Relaxed structures: P63mc CdS(11-20) on P21/c HfO2(111)

2 cells of CdS(11-20) on 2 of HfO2(111), with [1-100] along [1-10]; the film is strained by +4.3% and −4.0% in the plane and −0.1% along its normal. The learned potential PET-MAD placed the film on the substrate, for up to three pairs of terminations. DFT then relaxed up to 6 Å on each side of the interface, with the rest of the substrate held and the rest of the film rigid, and the same atoms of each slab alone.

The interface (36 Cd, 56 Hf, 112 O and 36 S atoms), relaxed in r2SCAN+rVV10:
240
Lattice="7.2577 0 0 1.0993 13.4146 0 0 0 51.2" pbc="T T F"
O 6.05 1.411 6.88
O 2.97 8.119 6.88
O 3.15 2.099 7.139
O 7.328 8.807 7.139
O 5.247 6.27 7.191
O 2.168 12.977 7.191
O 1.466 5.434 7.395
O 5.645 12.142 7.395
Hf 3.311 6.417 7.821
Hf 7.49 13.124 7.821
Hf 2.819 0.131 7.889
Hf 6.998 6.838 7.889
Hf 5.031 2.633 8.07
Hf 1.952 9.34 8.07
Hf 1.735 3.395 8.152
Hf 5.913 10.102 8.152
O 6.935 3.401 8.525
O 3.644 4.27 8.477
O 3.856 10.108 8.525
O 7.822 10.977 8.477
O 4.726 0.867 9.004
O 1.647 7.574 9.004
O 1.789 1.541 9.13
O 5.968 8.248 9.13
O 6.713 5.865 9.659
O 3.634 12.572 9.659
O 3.813 6.518 9.857
O 7.992 13.225 9.857
O 1.659 4.09 10.081
O 5.838 10.797 10.081
O 5.049 3.101 10.277
O 1.97 9.808 10.277
Hf 6.905 4.079 10.596
Hf 3.826 10.786 10.596
Hf 3.553 4.56 10.717
Hf 7.731 11.267 10.717
Hf 1.497 0.549 10.873
Hf 5.675 7.256 10.873
Hf 5.364 1.019 10.99
Hf 2.285 7.726 10.99
O 7.256 1.998 11.314
O 4.177 8.706 11.314
O 3.383 0.969 11.507
O 7.561 7.676 11.507
O 5.367 5.281 11.718
O 2.288 11.988 11.718
O 2.544 5.975 11.973
O 6.722 12.683 11.973
O 3.06 3.529 12.428
O 7.238 10.236 12.428
O 7.504 4.245 12.687
O 4.425 10.952 12.687
O 5.3 1.898 12.916
O 2.221 8.605 12.916
O 1.431 0.823 13.096
O 5.609 7.53 13.096
Hf 3.329 1.791 13.458
Hf 7.201 2.284 13.542
Hf 7.508 8.498 13.458
Hf 4.122 8.991 13.542
Hf 2.095 4.954 13.691
Hf 6.273 11.662 13.691
Hf 5.966 5.447 13.775
Hf 2.887 12.154 13.775
O 0.607 6.415 14.137
O 4.785 13.122 14.137
O 3.996 5.34 14.317
O 8.174 12.047 14.317
O 1.792 2.993 14.546
O 5.97 9.7 14.546
O 6.236 3.709 14.805
O 3.156 10.416 14.805
O 6.743 1.234 15.239
O 3.664 7.941 15.239
O 3.93 1.95 15.498
O 0.851 8.658 15.498
O 5.904 6.31 15.727
O 2.825 13.017 15.727
O 2.035 5.235 15.907
O 6.214 11.943 15.907
Hf 3.934 6.203 16.268
Hf 8.112 12.91 16.268
Hf 7.805 6.696 16.353
Hf 4.726 13.403 16.353
Hf 5.778 2.659 16.501
Hf 2.699 9.367 16.501
Hf 2.392 3.152 16.586
Hf 6.57 9.86 16.586
O 4.29 4.12 16.948
O 1.211 10.828 16.948
O 0.421 3.045 17.127
O 4.6 9.753 17.127
O 5.475 0.698 17.357
O 2.396 7.405 17.357
O 2.662 1.414 17.616
O 6.84 8.122 17.616
O 7.348 5.646 18.049
O 4.268 12.354 18.049
O 4.534 6.363 18.308
O 1.455 13.07 18.308
O 2.33 4.016 18.538
O 6.508 10.723 18.538
O 5.719 2.941 18.717
O 2.639 9.648 18.717
Hf 0.359 3.908 19.079
Hf 4.538 10.616 19.079
Hf 4.231 4.401 19.164
Hf 1.152 11.109 19.164
Hf 2.204 0.365 19.312
Hf 6.383 7.072 19.312
Hf 6.075 0.858 19.396
Hf 2.996 7.565 19.396
O 0.716 1.826 19.758
O 4.895 8.533 19.758
O 4.105 0.751 19.938
O 1.026 7.458 19.938
O 6.079 5.11 20.167
O 3 11.818 20.167
O 3.266 5.827 20.426
O 7.444 12.534 20.426
O 3.776 3.375 20.867
O 7.977 10.091 20.898
O 0.946 4.051 21.148
O 5.157 10.809 21.114
O 2.936 8.371 21.343
O 6.023 1.684 21.358
O 2.141 0.654 21.548
O 6.338 7.363 21.533
Hf 4.039 1.638 21.853
Hf 0.963 8.331 21.891
Hf 4.839 8.83 21.933
Hf 0.631 2.088 22.024
Hf 2.764 4.808 22.122
Hf 6.986 11.513 22.152
Hf 3.591 11.999 22.237
Hf 6.682 5.26 22.251
O 1.272 6.245 22.578
O 5.473 12.966 22.585
O 4.666 5.264 22.726
O 1.599 11.999 22.811
O 2.519 2.83 22.982
O 6.664 9.581 23.009
O 3.71 10.194 23.092
O 6.889 3.487 23.24
O 4.537 7.816 23.638
O 0.342 1.118 23.813
O 4.701 1.8 23.835
O 1.528 8.439 23.906
O 2.68 5.101 24.345
O 6.646 5.896 24.295
O 3.581 12.676 24.308
O 6.898 11.813 24.422
Hf 4.589 6.009 24.639
Hf 4.361 0.001 24.745
Hf 1.256 6.652 24.847
Hf 3.413 9.213 24.845
Hf 1.561 12.711 24.786
Hf 6.535 2.572 25.047
Hf 3.091 2.963 24.968
Hf 7.037 9.71 25.094
O 4.85 3.989 25.331
O 5.097 9.909 25.539
O 1.812 10.542 25.502
O 6.173 0.536 25.741
O 1.146 3.095 25.672
O 3.227 7.319 25.659
O 7.176 7.866 25.824
O 3.447 1.3 25.963
S 2.423 13.103 27.472
S 1.509 5.99 27.609
S 6.05 2.807 27.782
Cd 1.114 3.567 27.924
S 6.948 10.03 27.893
Cd 2.063 10.71 27.894
Cd 6.21 0.338 28.039
Cd 6.799 7.523 28.009
Cd 2.823 6.99 29.505
S 5.277 6.365 29.649
Cd 2.37 0.438 29.654
Cd 4.968 3.851 29.738
S 3.216 9.526 29.733
S 2.608 2.933 29.806
Cd 5.533 10.492 29.885
S 5.817 12.994 29.854
S 1.664 6.322 31.719
Cd 1.938 10.441 31.746
S 2.217 12.98 31.723
S 6.21 2.978 31.784
Cd 1.347 3.808 31.813
Cd 6.487 7.067 31.782
Cd 5.999 0.45 31.855
S 6.809 9.592 31.856
Cd 2.306 0.394 33.844
S 2.567 2.932 33.844
Cd 4.992 3.748 33.846
S 5.25 6.289 33.845
Cd 2.856 7.102 33.844
S 3.117 9.639 33.844
Cd 5.541 10.455 33.846
S 5.799 12.996 33.845
Cd 5.935 0.394 35.916
S 6.196 2.932 35.916
Cd 1.363 3.748 35.917
S 1.621 6.289 35.917
Cd 6.485 7.102 35.916
S 6.746 9.639 35.916
Cd 1.912 10.455 35.917
S 2.171 12.996 35.917
Cd 2.306 0.394 37.988
S 2.567 2.932 37.988
Cd 4.992 3.748 37.989
S 5.25 6.289 37.989
Cd 2.856 7.102 37.988
S 3.117 9.639 37.988
Cd 5.541 10.455 37.989
S 5.799 12.996 37.989
Cd 5.952 0.432 40.002
Cd 1.33 3.771 40.016
Cd 6.501 7.139 40.002
Cd 1.88 10.479 40.016
S 6.173 2.971 40.09
S 1.641 6.307 40.068
S 6.722 9.678 40.09
S 2.191 13.014 40.068
S 2.534 2.937 42.094
S 5.295 6.332 42.095
S 3.084 9.644 42.094
S 5.844 13.039 42.095
Cd 2.317 0.381 42.198
Cd 4.938 3.785 42.201
Cd 2.867 7.088 42.198
Cd 5.487 10.492 42.201
Cd 6.345 0.742 43.682
Cd 0.955 4.056 43.698
Cd 6.895 7.45 43.682
Cd 1.504 10.763 43.698
S 6.053 3.084 44.33
S 1.721 6.314 44.291
S 6.603 9.791 44.33
S 2.271 13.021 44.291

The strained slab of P63mc CdS(11-20) alone (36 Cd and 36 S atoms), relaxed in r2SCAN+rVV10:
72
Lattice="7.2577 0 0 1.0993 13.4146 0 0 0 30.24" pbc="T T F"
S 6.053 3.074 6.709
S 1.725 6.303 6.746
S 6.602 9.78 6.709
S 2.273 13.011 6.745
Cd 0.955 4.048 7.333
Cd 1.504 10.755 7.333
Cd 6.346 0.732 7.356
Cd 6.896 7.44 7.356
Cd 2.319 0.373 8.835
Cd 4.941 3.777 8.839
Cd 2.869 7.08 8.836
Cd 5.488 10.484 8.839
S 2.535 2.931 8.939
S 5.297 6.326 8.943
S 3.083 9.639 8.94
S 5.846 13.033 8.943
S 6.174 2.961 10.946
S 6.723 9.669 10.946
Cd 5.952 0.42 11.034
Cd 1.333 3.759 11.018
S 1.642 6.297 10.963
Cd 6.501 7.128 11.034
Cd 1.882 10.466 11.018
S 2.192 13.004 10.963
Cd 2.306 0.383 13.046
S 2.566 2.921 13.046
Cd 4.991 3.737 13.047
S 5.249 6.278 13.046
Cd 2.855 7.091 13.046
S 3.116 9.628 13.046
Cd 5.54 10.444 13.047
S 5.799 12.985 13.046
Cd 5.934 0.383 15.118
S 6.195 2.921 15.118
Cd 1.362 3.737 15.119
S 1.62 6.278 15.118
Cd 6.484 7.091 15.118
S 6.745 9.628 15.118
Cd 1.912 10.444 15.119
S 2.17 12.985 15.118
Cd 2.306 0.383 17.19
S 2.566 2.921 17.19
Cd 4.991 3.737 17.191
S 5.249 6.278 17.19
Cd 2.855 7.091 17.19
S 3.116 9.628 17.19
Cd 5.54 10.444 17.191
S 5.799 12.985 17.19
Cd 5.951 0.421 19.204
Cd 1.329 3.76 19.218
Cd 6.5 7.128 19.204
Cd 1.879 10.468 19.218
S 6.172 2.96 19.292
S 1.64 6.296 19.27
S 6.721 9.668 19.292
S 2.19 13.003 19.27
S 2.533 2.926 21.296
S 5.294 6.321 21.296
S 3.083 9.633 21.296
S 5.843 13.028 21.296
Cd 2.316 0.37 21.4
Cd 4.937 3.774 21.403
Cd 2.866 7.077 21.4
Cd 5.487 10.481 21.403
Cd 6.344 0.731 22.883
Cd 0.954 4.045 22.9
Cd 6.894 7.439 22.883
Cd 1.504 10.752 22.9
S 6.053 3.073 23.532
S 1.72 6.303 23.492
S 6.602 9.78 23.532
S 2.27 13.01 23.492
